Relaxed point defects in BeGeAsP (Cc)

Each is one defect in a periodic cell, named by the atoms that it adds and removes. Nearby atoms may have rearranged, and its site needn't be the most stable one. Unless it was free, the lattice is the bulk crystal's, which may come from another functional.

In in place of one Be atom (As12Be11Ge12InP12, charge +1), relaxed in r2SCAN:
48
Lattice="3.7375 -7.4854 -5.3055 3.7471 -7.4854 5.305 -7.4846 -7.4854 0.0005" pbc="T T T"
As -0.055 -12.045 -3.983
P 0.146 -8.52 -3.985
P -3.569 -12.017 -3.799
As 3.684 -8.541 -3.807
Ge 1.965 -12.127 -2.653
Ge -1.77 -8.382 -2.654
Ge -1.716 -15.892 -2.599
Be -1.804 -12.216 -2.595
Be 1.818 -8.516 -2.603
Ge 1.919 -4.61 -2.605
As -1.91 -17.914 -1.317
As 1.761 -14.149 -1.35
P -1.726 -13.943 -1.312
As -1.912 -10.39 -1.322
P -5.478 -10.178 -1.297
P 2.008 -10.213 -1.307
As 1.826 -6.66 -1.338
P -1.674 -6.457 -1.332
In 0.004 -21.455 0.005
Ge 0.119 -17.749 -0.015
Be 3.752 -17.721 -0.003
Ge -3.644 -14.071 -0.003
Ge 3.747 -14.084 0.01
Be -0.009 -13.949 -0.001
Ge 0.099 -10.329 0.001
Be -3.733 -10.239 0.001
Be 3.748 -10.23 -0.005
Ge -3.554 -6.581 0.021
Be 0.027 -6.509 -0.008
Ge 0.079 -2.899 -0.025
As -0.038 -15.761 1.305
P 0.171 -12.236 1.307
As -3.798 -12.057 1.32
As 3.684 -12.046 1.311
P -3.58 -8.522 1.321
P 3.896 -8.51 1.316
As -0.077 -8.32 1.296
P 0.133 -4.793 1.299
Be -1.844 -16.032 2.6
Be 1.889 -12.24 2.647
Ge -1.744 -12.08 2.601
Ge 1.939 -8.438 2.588
Be 1.85 -4.713 2.595
Be -1.859 -8.502 2.65
As -1.68 -14.159 3.812
P 1.785 -6.471 3.821
As 1.806 -10.408 3.958
P -1.699 -10.203 3.98

In in place of one Be atom (As12Be11Ge12InP12, charge +1), loosely relaxed in HSE06:
48
Lattice="3.7375 -7.4854 -5.3055 3.7471 -7.4854 5.305 -7.4846 -7.4854 0.0005" pbc="T T T"
As -0.052 -12.046 -3.985
P 0.138 -8.516 -3.984
P -3.567 -12.016 -3.794
As 3.68 -8.538 -3.804
Ge 1.969 -12.128 -2.651
Ge -1.717 -15.897 -2.602
Be -1.799 -12.215 -2.595
Be 1.815 -8.51 -2.605
Ge -1.777 -8.395 -2.647
Ge 1.919 -4.616 -2.607
As -1.903 -17.91 -1.309
As 1.757 -14.149 -1.346
P -1.725 -13.946 -1.317
As -1.918 -10.398 -1.314
P -5.481 -10.184 -1.299
P 2.016 -10.208 -1.314
As 1.827 -6.659 -1.333
P -1.67 -6.459 -1.338
In 0.001 -21.457 0.006
Ge 0.13 -17.751 -0.01
Be 3.751 -17.72 0
Ge -3.638 -14.07 -0.004
Ge 3.754 -14.081 0.005
Be -0.013 -13.947 0.001
Ge 0.106 -10.328 -0.013
Be -3.74 -10.239 0.003
Be 3.75 -10.229 -0.005
Ge -3.552 -6.582 0.013
Be 0.026 -6.515 -0.008
Ge 0.08 -2.897 -0.02
As -0.045 -15.758 1.305
P 0.168 -12.228 1.302
As -3.794 -12.056 1.321
As 3.678 -12.043 1.311
P -3.578 -8.52 1.319
P 3.891 -8.509 1.316
As -0.077 -8.326 1.294
P 0.136 -4.796 1.296
Be -1.847 -16.035 2.601
Be 1.883 -12.238 2.647
Ge -1.74 -12.087 2.609
Ge 1.936 -8.442 2.593
Be 1.853 -4.701 2.594
Be -1.857 -8.497 2.65
As -1.687 -14.167 3.814
P 1.787 -6.464 3.811
As 1.804 -10.411 3.963
P -1.695 -10.2 3.975

In in place of one Be atom (As12Be11Ge12InP12, atomic moments summing to 0.3 μB), relaxed in HSE06:
48
Lattice="3.7375 -7.4854 -5.3055 3.7471 -7.4854 5.305 -7.4846 -7.4854 0.0005" pbc="T T T"
As -0.068 -12.024 -3.996
P 0.143 -8.531 -3.997
P -3.572 -12.022 -3.806
As 3.68 -8.544 -3.812
Ge 1.957 -12.126 -2.654
Ge -1.777 -8.389 -2.655
Ge -1.716 -15.902 -2.595
Be -1.808 -12.216 -2.606
Be 1.812 -8.52 -2.617
Ge 1.911 -4.612 -2.606
As 1.749 -14.164 -1.364
As 1.817 -6.677 -1.354
As -1.923 -17.934 -1.325
P -1.726 -13.931 -1.324
As -1.923 -10.409 -1.331
P -5.478 -10.164 -1.304
P 2.006 -10.2 -1.315
P -1.675 -6.448 -1.341
In 0 -21.458 -0.002
Ge 0.118 -17.754 -0.021
Be 3.747 -17.715 -0.014
Ge -3.647 -14.072 -0.005
Ge 3.74 -14.08 0.011
Be -0.016 -13.955 -0.01
Ge 0.096 -10.333 -0.004
Be -3.738 -10.24 -0.012
Be 3.741 -10.228 -0.016
Ge -3.553 -6.582 0.026
Be 0.023 -6.51 -0.021
Ge 0.076 -2.902 -0.032
As -0.052 -15.756 1.296
P 0.17 -12.249 1.298
As -3.812 -12.041 1.304
As 3.669 -12.027 1.302
P -3.578 -8.539 1.31
P 3.895 -8.525 1.306
As -0.09 -8.311 1.282
P 0.131 -4.801 1.288
Be -1.85 -16.036 2.59
Be 1.882 -12.244 2.637
Ge -1.751 -12.082 2.601
Be -1.863 -8.502 2.639
Ge 1.931 -8.442 2.585
Be 1.846 -4.712 2.583
As -1.679 -14.174 3.801
P 1.78 -6.46 3.811
As 1.794 -10.425 3.948
P -1.698 -10.188 3.97
